Relaxed structures: R3m GeTe(11-20) on P63/mmc BN(0001)

3 cells of GeTe(11-20) on 14 of BN(0001), with [1-10-1] along [1-100]; the film is strained by +1.6% and −4.0% in the plane and −0.3% along its normal. The learned potential PET-MAD placed the film on the substrate, for up to three pairs of terminations. DFT then relaxed up to 6 Å on each side of the interface, with the rest of the substrate held and the rest of the film rigid, and the same atoms of each slab alone.

The strained slab of R3m GeTe(11-20) alone (33 Ge and 33 Te atoms), relaxed in r2SCAN+rVV10:
66
Lattice="0 4.3341 0 -17.516 0 0 0 0 34.56" pbc="T T F"
Te -14.351 2.436 6.833
Te -8.512 2.437 6.833
Te -2.674 2.436 6.833
Ge -17.003 2.443 7.154
Ge -11.165 2.443 7.154
Ge -5.327 2.443 7.155
Ge -14.232 0.144 8.717
Ge -8.393 0.144 8.717
Ge -2.554 0.144 8.716
Te -17.236 0.31 8.942
Te -11.398 0.31 8.942
Te -5.559 0.309 8.942
Te -14.297 2.435 11.013
Te -8.459 2.435 11.013
Te -2.62 2.435 11.012
Ge -17.014 2.221 11.169
Ge -11.176 2.221 11.169
Ge -5.337 2.221 11.169
Te -17.213 0.23 13.114
Te -11.375 0.23 13.114
Te -5.536 0.23 13.114
Ge -14.188 4.282 13.111
Ge -8.349 4.282 13.111
Ge -2.51 4.282 13.111
Ge -17.107 2.115 15.193
Ge -11.268 2.115 15.193
Ge -5.43 2.115 15.193
Te -14.294 2.397 15.196
Te -8.456 2.397 15.196
Te -2.617 2.397 15.196
Te -17.213 0.23 17.278
Te -11.375 0.23 17.278
Te -5.536 0.23 17.278
Ge -14.188 4.282 17.275
Ge -8.349 4.282 17.275
Ge -2.51 4.282 17.275
Ge -17.107 2.115 19.358
Ge -11.268 2.115 19.358
Ge -5.43 2.115 19.358
Te -14.294 2.397 19.361
Te -8.456 2.397 19.361
Te -2.617 2.397 19.361
Te -17.213 0.23 21.443
Te -11.375 0.23 21.443
Te -5.536 0.23 21.443
Ge -14.188 4.282 21.44
Ge -8.349 4.282 21.44
Ge -2.51 4.282 21.44
Ge -17.031 2.22 23.391
Ge -11.192 2.22 23.391
Ge -5.354 2.22 23.391
Te -14.3 2.417 23.509
Te -8.461 2.417 23.509
Te -2.623 2.417 23.509
Te -17.236 0.282 25.583
Te -11.397 0.282 25.583
Te -5.559 0.282 25.583
Ge -14.237 0.141 25.852
Ge -8.398 0.141 25.852
Ge -2.56 0.141 25.852
Ge -17.028 2.401 27.38
Ge -11.189 2.401 27.38
Ge -5.35 2.401 27.38
Te -14.347 2.421 27.731
Te -8.509 2.421 27.731
Te -2.67 2.421 27.731
